Relaxed structures from a DFT study of one Hf atom on free-standing graphene with a four-atom hole (one C and its three neighbours) whose 6 rim atoms each carry one H

They can include metastable forms and reference structures, such as a clean host or a free molecule. Learned potentials proposed many of the starting structures, and made any amorphous part.

A slab (C68H6Hf), relaxed in r2SCAN+rVV10:
75
Lattice="14.7285 0 0 -7.3642 12.7552 0 0 0 14" pbc="T T F"
H -5.243 12.734 5.445
H -6.298 10.924 5.468
C 2.539 0.123 6.436
C 8.517 10.485 6.457
H 0.397 1.692 6.713
H 6.088 11.55 6.725
C -4.919 9.863 6.847
C -3.643 12.07 6.838
C 2.5 1.503 6.946
C -3.693 10.626 6.916
C 7.303 9.826 6.962
C 1.299 2.186 7.051
C 6.11 10.522 7.063
C 4.927 0.007 7.168
C 9.812 8.472 7.177
C -2.467 9.918 7.223
C 4.925 1.426 7.295
C 3.705 2.153 7.291
C -3.696 7.783 7.348
C 8.582 7.764 7.306
C 7.343 8.457 7.304
C -1.231 12.05 7.344
C -2.468 8.503 7.355
C -1.242 10.626 7.353
C 7.354 0.002 7.502
C 7.354 1.417 7.537
C 6.131 2.125 7.476
C 1.221 3.537 7.471
C 3.678 3.547 7.508
C 9.805 5.664 7.54
C 8.58 6.369 7.482
C 11.031 6.371 7.504
C -1.242 7.792 7.515
C 6.122 7.781 7.517
C -0.014 9.92 7.515
C 4.901 9.913 7.481
C 8.568 2.129 7.647
C 6.125 3.544 7.568
C 8.574 3.544 7.634
C 2.446 4.25 7.568
C 4.903 4.254 7.597
C 7.348 4.251 7.602
C 9.795 4.256 7.647
C -2.472 5.664 7.613
C 7.349 5.664 7.572
C -1.243 6.373 7.615
C 6.123 6.367 7.602
C 1.214 7.791 7.629
C -0.015 8.502 7.554
C 4.897 8.497 7.577
C 1.214 10.629 7.619
C 1.214 12.048 7.615
C -0.014 4.23 7.693
C -0.016 5.65 7.666
C 2.442 5.666 7.671
C 4.899 5.665 7.656
C 1.214 6.371 7.65
C 3.669 6.374 7.688
C 3.668 7.79 7.676
C 2.444 8.502 7.654
C 2.454 9.928 7.672
C 3.684 10.636 7.702
C 9.793 0.005 7.756
C 9.786 1.423 7.763
C 11.016 3.553 7.762
C 12.247 4.256 7.752
C 10.992 2.147 7.874
C -1.258 3.531 7.897
C 3.667 12.063 7.905
Hf -5.704 11.806 8.052
C 12.194 1.453 8.165
C 13.392 2.182 8.248
C 12.161 0.051 8.254
H -0.446 1.646 8.548
H 5.705 12.304 8.555

A slab (C68H6Hf), relaxed in r2SCAN+rVV10:
75
Lattice="14.7285 0 0 -7.3642 12.7552 0 0 0 14" pbc="T T F"
H -6.185 10.878 5.346
H -5.33 12.709 5.679
H 6.016 11.465 6.306
C 8.559 10.459 6.357
C 2.448 0.054 6.695
H 0.364 1.725 6.728
C 7.336 9.798 6.778
C -4.898 9.852 6.777
C 6.144 10.53 6.901
C -3.684 10.605 6.886
C -3.679 12.034 6.891
C 2.461 1.464 7.088
C 9.821 8.486 7.113
C -2.46 9.906 7.149
C 1.276 2.169 7.158
C 8.587 7.764 7.229
C 7.357 8.449 7.198
C -2.481 12.729 7.172
C 4.892 1.406 7.328
C -3.684 7.785 7.308
C -2.459 8.493 7.299
C 4.907 9.916 7.319
C -1.237 10.616 7.275
C -1.242 12.03 7.281
C 3.68 2.13 7.379
C 6.111 2.111 7.439
C 8.578 6.366 7.41
C 6.125 7.777 7.394
C 4.902 8.5 7.43
C -0.003 9.912 7.417
C -0.017 12.745 7.403
C 7.344 1.407 7.451
C 8.561 2.121 7.541
C 1.206 3.538 7.53
C 3.666 3.537 7.53
C 6.113 3.532 7.519
C 7.341 4.245 7.528
C 7.348 5.66 7.488
C 9.803 5.663 7.483
C 6.121 6.367 7.502
C 11.033 6.376 7.466
C -1.235 7.786 7.468
C -0.006 8.498 7.479
C 2.45 8.503 7.539
C 2.462 9.923 7.525
C 1.222 10.623 7.485
C 3.699 10.634 7.525
C 1.217 12.043 7.476
Hf -6.982 12.229 7.462
C 9.801 0.003 7.597
C 9.787 1.418 7.634
C 8.566 3.54 7.551
C 2.437 4.248 7.589
C 4.893 4.246 7.56
C 9.789 4.257 7.576
C -2.473 5.671 7.59
C 2.441 5.666 7.641
C 4.894 5.663 7.58
C -1.242 6.378 7.6
C 1.216 6.373 7.619
C 3.671 6.375 7.611
C 1.22 7.791 7.553
C 3.675 7.792 7.556
C 11.012 3.555 7.7
C -0.019 4.241 7.734
C 12.239 4.261 7.724
C -0.014 5.655 7.671
C 3.685 12.062 7.718
C 10.992 2.147 7.78
C -1.27 3.545 7.916
C 12.183 0.049 8.07
C 12.192 1.46 8.084
C 13.365 2.2 8.266
H 5.667 12.276 8.527
H -0.486 1.684 8.654

A slab (C68H6Hf, net moment 2 μB), relaxed in r2SCAN+rVV10:
75
Lattice="14.7285 0 0 -7.3642 12.7552 0 0 0 14" pbc="T T F"
H -6.132 11.429 5.222
H 6.174 11.533 5.58
C 8.626 10.442 5.654
C 7.401 9.8 5.885
C 6.17 10.491 5.873
C -4.879 9.872 6.03
C -3.652 10.611 6.214
C 8.643 7.749 6.341
C 7.411 8.431 6.251
C -4.864 8.464 6.274
C -2.425 9.909 6.32
C 4.985 9.891 6.281
C -3.637 7.775 6.418
C 6.187 7.755 6.429
C -2.408 8.486 6.393
C 4.965 8.471 6.44
C 0.042 9.901 6.443
C -1.184 10.611 6.388
C -3.645 12.039 6.39
C -1.177 12.031 6.402
C -2.399 12.743 6.428
C 4.98 1.402 6.542
C 7.424 1.397 6.547
H 0.455 1.555 6.504
C 8.644 6.345 6.511
C -1.182 7.785 6.505
C 1.276 7.775 6.549
C 0.047 8.486 6.491
C 2.506 8.486 6.507
C 2.511 9.905 6.465
C 1.277 10.606 6.466
C 3.748 10.626 6.483
C 1.273 12.02 6.482
C 0.051 12.735 6.466
C 2.561 0.032 6.59
C 2.555 1.424 6.629
C 9.873 1.39 6.646
C 3.774 2.13 6.618
C 6.205 2.109 6.571
C 8.648 2.106 6.61
C 11.121 2.112 6.603
C 6.195 3.524 6.613
C 8.645 3.524 6.616
C 4.973 4.24 6.649
C 7.421 4.229 6.601
C 7.417 5.643 6.564
C 4.966 5.651 6.636
C 9.869 5.65 6.598
C 6.191 6.347 6.558
C -3.636 6.368 6.561
C -1.178 6.37 6.642
C 3.735 6.361 6.644
C 3.738 7.776 6.554
C 2.498 12.714 6.6
C 1.348 2.133 6.662
C 3.748 3.537 6.681
C 9.868 4.237 6.674
C 0.041 5.649 6.725
C -2.407 5.674 6.669
C 2.508 5.652 6.71
C 1.272 6.358 6.658
C 3.719 12.01 6.719
C 12.355 1.405 6.803
C 1.285 3.508 6.803
C 11.096 3.542 6.784
C 2.514 4.239 6.759
C -2.405 4.276 6.846
H -5.746 12.298 6.758
C 0.026 4.226 6.894
C -1.207 3.579 7.091
C 12.202 0.046 7.222
C 13.314 2.196 7.545
H 5.734 12.277 7.532
H -0.573 1.664 7.969
Hf 11.43 1.663 8.778

A slab (C68H6Hf, net moment 2 μB), relaxed in r2SCAN+rVV10:
75
Lattice="14.7285 0 0 -7.3642 12.7552 0 0 0 14" pbc="T T F"
H -6.195 10.895 5.356
H -5.322 12.71 5.652
C 8.564 10.479 6.368
H 6.025 11.489 6.354
C 2.464 0.066 6.662
H 0.375 1.732 6.699
C 7.346 9.819 6.805
C -4.888 9.867 6.767
C -3.671 10.617 6.865
C 6.157 10.552 6.945
C -3.665 12.046 6.864
C 2.475 1.477 7.051
C 1.288 2.178 7.128
C -4.896 8.499 7.096
C -2.447 9.919 7.128
C -2.467 12.742 7.144
C 8.598 7.778 7.218
C 7.369 8.466 7.209
C 4.905 1.42 7.292
C 3.693 2.143 7.339
C -3.671 7.797 7.279
C -2.447 8.504 7.273
C -1.224 10.628 7.262
C -1.23 12.042 7.264
C 7.359 0.002 7.394
C 7.356 1.419 7.43
C 6.123 2.125 7.406
C 9.816 5.675 7.448
C -3.682 6.387 7.431
C 8.591 6.379 7.384
C -1.222 7.798 7.443
C 6.138 7.793 7.404
C 0.009 9.925 7.415
C 4.92 9.933 7.361
C 8.572 2.134 7.523
C 1.217 3.549 7.498
C 6.125 3.545 7.483
C 3.678 3.55 7.492
C 8.577 3.553 7.52
C 4.905 4.259 7.526
C 7.353 4.258 7.495
C 9.801 4.269 7.544
C 7.36 5.674 7.463
C 6.133 6.381 7.49
C 1.232 7.803 7.549
C 0.006 8.51 7.469
C 4.915 8.515 7.455
C 1.233 10.636 7.5
C 1.228 12.056 7.486
Hf -6.954 12.259 7.47
C 9.81 0.016 7.615
C 9.797 1.431 7.634
C 2.448 4.259 7.556
C -2.46 5.682 7.553
C -0.001 5.666 7.641
C 2.453 5.677 7.619
C 4.907 5.676 7.56
C -1.23 6.388 7.568
C 1.228 6.384 7.6
C 3.684 6.387 7.601
C 3.688 7.806 7.568
C 2.462 8.516 7.553
C 2.473 9.936 7.552
C 3.709 10.648 7.566
C 11.024 3.568 7.674
C -0.006 4.252 7.702
C 12.252 4.272 7.693
C 11.002 2.16 7.775
C 3.692 12.077 7.754
C -1.258 3.557 7.888
C 12.187 0.067 8.104
C 12.2 1.477 8.091
C 13.377 2.216 8.254
H -0.472 1.703 8.644
H 5.676 12.298 8.553

A slab (C68H6Hf, net moment 2 μB), relaxed in r2SCAN+rVV10:
75
Lattice="14.7285 0 0 -7.3642 12.7552 0 0 0 14" pbc="T T F"
H -6.145 11.449 5.428
H 6.064 11.501 5.628
H 0.626 1.834 5.804
C 8.6 10.464 5.888
C 7.374 9.849 6.167
C 6.148 10.565 6.209
C -4.904 9.887 6.253
C -3.674 10.619 6.423
C -4.896 8.482 6.507
C 7.375 8.473 6.522
C -2.45 9.919 6.543
C 4.934 0 6.588
C 8.605 7.779 6.58
C -2.44 8.499 6.636
C 4.943 9.941 6.615
C -1.213 10.627 6.616
C -3.661 12.04 6.577
C -1.206 12.045 6.593
C 7.382 0.001 6.668
C 4.929 1.416 6.679
C 7.376 1.418 6.716
C 3.711 2.135 6.739
C 6.153 2.128 6.713
C 8.601 6.37 6.724
C -3.67 7.791 6.656
C 6.147 7.792 6.687
C 4.926 8.513 6.732
C 0.012 9.921 6.711
C 1.242 12.048 6.747
C 2.549 0.039 6.818
C 2.499 1.416 6.8
C 1.2 2.077 6.821
C 8.595 2.13 6.812
C 3.688 3.547 6.813
C 6.143 3.544 6.76
C 8.596 3.546 6.823
C 4.912 4.254 6.799
C 7.369 4.252 6.779
C 4.915 5.672 6.831
C 7.371 5.668 6.759
C 9.825 5.673 6.808
C -3.674 6.381 6.802
C 6.143 6.376 6.769
C -1.218 7.798 6.773
C 1.239 7.798 6.839
C 3.697 7.803 6.837
C 0.013 8.505 6.772
C 2.469 8.51 6.813
C 2.478 9.931 6.794
C 1.244 10.633 6.758
C 3.71 10.651 6.823
C 9.826 0.002 6.902
Hf 14.398 0.422 6.937
C 9.815 1.426 6.928
C 2.444 4.238 6.942
C 9.821 4.259 6.888
C -2.449 5.68 6.936
C 2.457 5.665 6.944
C -1.22 6.383 6.92
C 1.233 6.378 6.931
C 3.689 6.38 6.88
C 1.216 3.52 7.015
C 11.036 3.562 7.043
C 0.003 5.67 7.005
C 11.013 2.151 7.094
C -0.004 4.247 7.142
C -2.456 4.272 7.115
C 3.68 12.052 7.053
H -5.674 12.212 7.164
C -1.247 3.577 7.326
C 12.182 0.045 7.521
C 12.175 1.46 7.516
C 13.395 2.185 7.716
H 5.484 12.266 8.237
H -0.691 1.839 8.572

A slab (C68H6Hf, net moment 2 μB), relaxed in r2SCAN+rVV10:
75
Lattice="14.7285 0 0 -7.3642 12.7552 0 0 0 14" pbc="T T F"
H 0.98 1.814 5.138
H -0.67 1.633 5.47
H 5.596 12.283 5.767
H -6.281 11.129 5.933
C 1.407 2.144 6.084
C 13.357 2.144 6.107
C 12.122 0.036 6.243
C 2.553 0.061 6.449
C 12.168 1.428 6.359
C 2.61 1.458 6.433
C -1.24 3.523 6.379
C 1.267 3.545 6.404
C 0.02 4.232 6.418
C 0.008 5.644 6.643
C -2.449 4.239 6.691
C 2.466 4.243 6.726
C 3.667 12.04 6.693
C -3.654 12.053 6.705
C 11.01 2.13 6.768
C 3.759 2.152 6.814
C 11.047 3.541 6.834
C -2.447 5.654 6.799
C 2.457 5.654 6.835
C -1.216 6.361 6.75
C 1.23 6.36 6.773
C -1.218 7.777 6.842
C -3.683 10.628 6.839
C 4.949 1.414 6.945
C 9.811 1.409 6.931
C 3.712 3.556 6.862
C -3.671 6.37 6.941
C 1.228 7.777 6.866
C -2.449 8.495 6.9
C 0.004 8.487 6.86
C 2.454 8.485 6.943
C -4.912 9.936 6.946
C -2.453 9.913 6.886
C 0.006 9.906 6.906
C 2.462 9.908 6.929
C -1.22 10.618 6.906
C 1.228 10.615 6.927
C 3.683 10.616 6.902
C -2.43 12.748 6.862
C 2.449 12.748 6.906
C 9.83 4.25 7.007
C 4.924 4.252 7.026
C 9.833 5.663 7.024
C 3.681 6.359 6.971
C -3.676 7.795 6.96
C 3.676 7.774 6.989
C -4.903 8.52 7.024
C 8.537 10.66 6.96
C -1.21 12.033 6.952
C 1.232 12.031 6.989
C 0.01 12.743 7.033
Hf 0.596 0.12 7.108
C 7.379 1.407 7.084
C 6.162 2.12 7.075
C 8.595 2.121 7.065
C 6.152 3.537 7.102
C 8.604 3.536 7.087
C 7.376 4.245 7.132
C 4.914 5.661 7.053
C 7.372 5.662 7.135
C 6.138 6.359 7.129
C 8.603 6.374 7.096
C 6.129 7.769 7.142
C 8.597 7.783 7.085
C 4.9 8.477 7.075
C 7.357 8.462 7.139
C 4.897 9.896 7.096
C 7.338 9.867 7.191
C 6.133 10.519 7.325
H 6.092 11.566 7.629
H 0.932 0.425 8.862

A slab (C68H6Hf, net moment 2 μB), relaxed in r2SCAN+rVV10:
75
Lattice="14.7285 0 0 -7.3642 12.7552 0 0 0 14" pbc="T T F"
H 5.3 12.713 5.141
H 6.279 11.359 5.441
H -6.07 11.454 5.711
H 0.85 1.762 5.905
C 12.173 0.152 6.095
C 6.194 10.501 6.086
C 8.639 10.476 6.19
C 7.409 9.824 6.323
C 12.161 1.536 6.448
C 4.936 9.924 6.367
C 3.693 10.661 6.417
C 3.665 12.084 6.411
C 13.399 2.186 6.459
C -4.894 9.911 6.642
C 2.475 9.944 6.637
C 9.824 0.018 6.733
C -1.246 3.569 6.708
C 2.466 8.526 6.74
C 4.92 8.519 6.675
C 7.382 8.473 6.738
C 10.988 2.183 6.832
C 0.003 4.257 6.829
C 1.24 7.815 6.827
C 3.693 7.813 6.785
C 6.141 7.8 6.812
C 0.014 8.519 6.841
C 0.017 9.934 6.844
C -3.669 10.64 6.848
C 1.245 10.644 6.763
C 1.241 12.059 6.829
C 9.794 1.439 6.874
C 1.23 2.07 6.925
C 1.217 3.538 6.924
C -2.46 4.282 6.868
C -2.45 5.695 6.947
C 0.007 5.679 6.874
C 2.453 5.679 6.943
C -1.219 6.395 6.894
C 1.234 6.391 6.885
C 3.686 6.395 6.923
C -1.216 7.811 6.884
C 8.605 7.794 6.902
C -4.898 8.505 6.871
C -2.441 8.515 6.895
C -2.446 9.937 6.885
C -1.21 10.642 6.908
C 4.937 0.008 7.032
C 7.382 0.012 6.954
C 7.371 1.428 7.041
C 8.586 2.142 7.029
C 11.031 3.583 6.957
C 2.44 4.254 7
C 4.91 5.688 7.005
C -3.674 6.397 7.021
C 6.135 6.392 6.988
C 8.596 6.387 7.049
C -3.669 7.811 6.962
C -3.654 12.05 7.04
C -1.205 12.055 6.956
Hf 14.333 0.456 7.098
C 2.515 1.424 7.142
C 4.936 1.426 7.104
C 3.723 2.144 7.099
C 6.153 2.14 7.106
C 3.691 3.557 7.056
C 6.14 3.557 7.116
C 8.59 3.562 7.103
C 4.909 4.267 7.073
C 7.365 4.269 7.122
C 9.812 4.28 7.081
C 7.365 5.686 7.073
C 9.821 5.691 7.077
C 2.55 0.054 7.264
H -5.699 12.246 7.568
H 13.922 0.584 8.859

A slab (C68H6Hf, net moment 2 μB), relaxed in r2SCAN+rVV10:
75
Lattice="14.7285 0 0 -7.3642 12.7552 0 0 0 14" pbc="T T F"
H -5.497 12.677 5.455
H -6.304 11.301 5.558
H 0.585 1.883 5.747
H 6.064 11.445 5.943
C 8.54 10.43 6.175
C 2.509 0.128 6.31
C 7.334 9.79 6.501
C -4.934 9.881 6.468
C 6.115 10.48 6.469
C -3.699 10.635 6.519
C -3.692 12.062 6.541
C 2.505 1.49 6.67
C 1.251 2.176 6.67
C -2.475 9.929 6.749
C 9.812 8.484 6.807
C -3.688 7.792 6.927
C 7.356 8.44 6.912
C -2.463 8.512 6.88
C 4.921 9.901 6.911
C -1.24 10.631 6.873
C -1.238 12.046 6.924
C -2.471 12.752 6.851
Hf -0.067 0.426 7.026
C 4.908 1.41 7.029
C 3.695 2.143 7.044
C 1.222 3.563 7.037
C -1.237 7.81 7.011
C 8.595 7.766 6.959
C -0.006 8.512 7.024
C -0.009 9.925 6.988
C 7.363 1.407 7.142
C -2.454 5.676 7.144
C -1.233 6.392 7.119
C 8.595 6.36 7.134
C 11.044 6.379 7.079
C 1.225 7.806 7.105
C 6.132 7.768 7.106
C 2.454 8.508 7.118
C 4.912 8.488 7.105
C 2.462 9.929 7.087
C 1.226 10.631 7.062
C 3.695 10.636 7.089
C 1.23 12.044 7.086
C -0.005 12.75 7.053
C 9.821 1.412 7.235
C 6.134 2.112 7.156
C 8.592 2.115 7.211
C 3.68 3.549 7.182
C 6.133 3.531 7.243
C 8.594 3.532 7.238
C 9.822 4.245 7.227
C -0.004 4.262 7.198
C 2.446 4.26 7.165
C -0.005 5.684 7.166
C 2.448 5.677 7.227
C 7.365 5.654 7.223
C 9.821 5.663 7.154
C 1.224 6.389 7.159
C 6.134 6.357 7.231
C 3.68 7.794 7.196
C 2.466 12.746 7.193
C 11.038 2.133 7.302
C 11.047 3.546 7.271
C 4.906 4.246 7.262
C 7.363 4.238 7.253
C -2.447 4.262 7.269
C 4.906 5.663 7.279
C 3.679 6.379 7.26
C 3.7 12.039 7.274
C -1.223 3.563 7.367
C 12.255 0.03 7.616
C 12.245 1.436 7.573
C -1.241 2.152 7.667
H 5.603 12.27 8.292
H -0.579 1.799 8.545
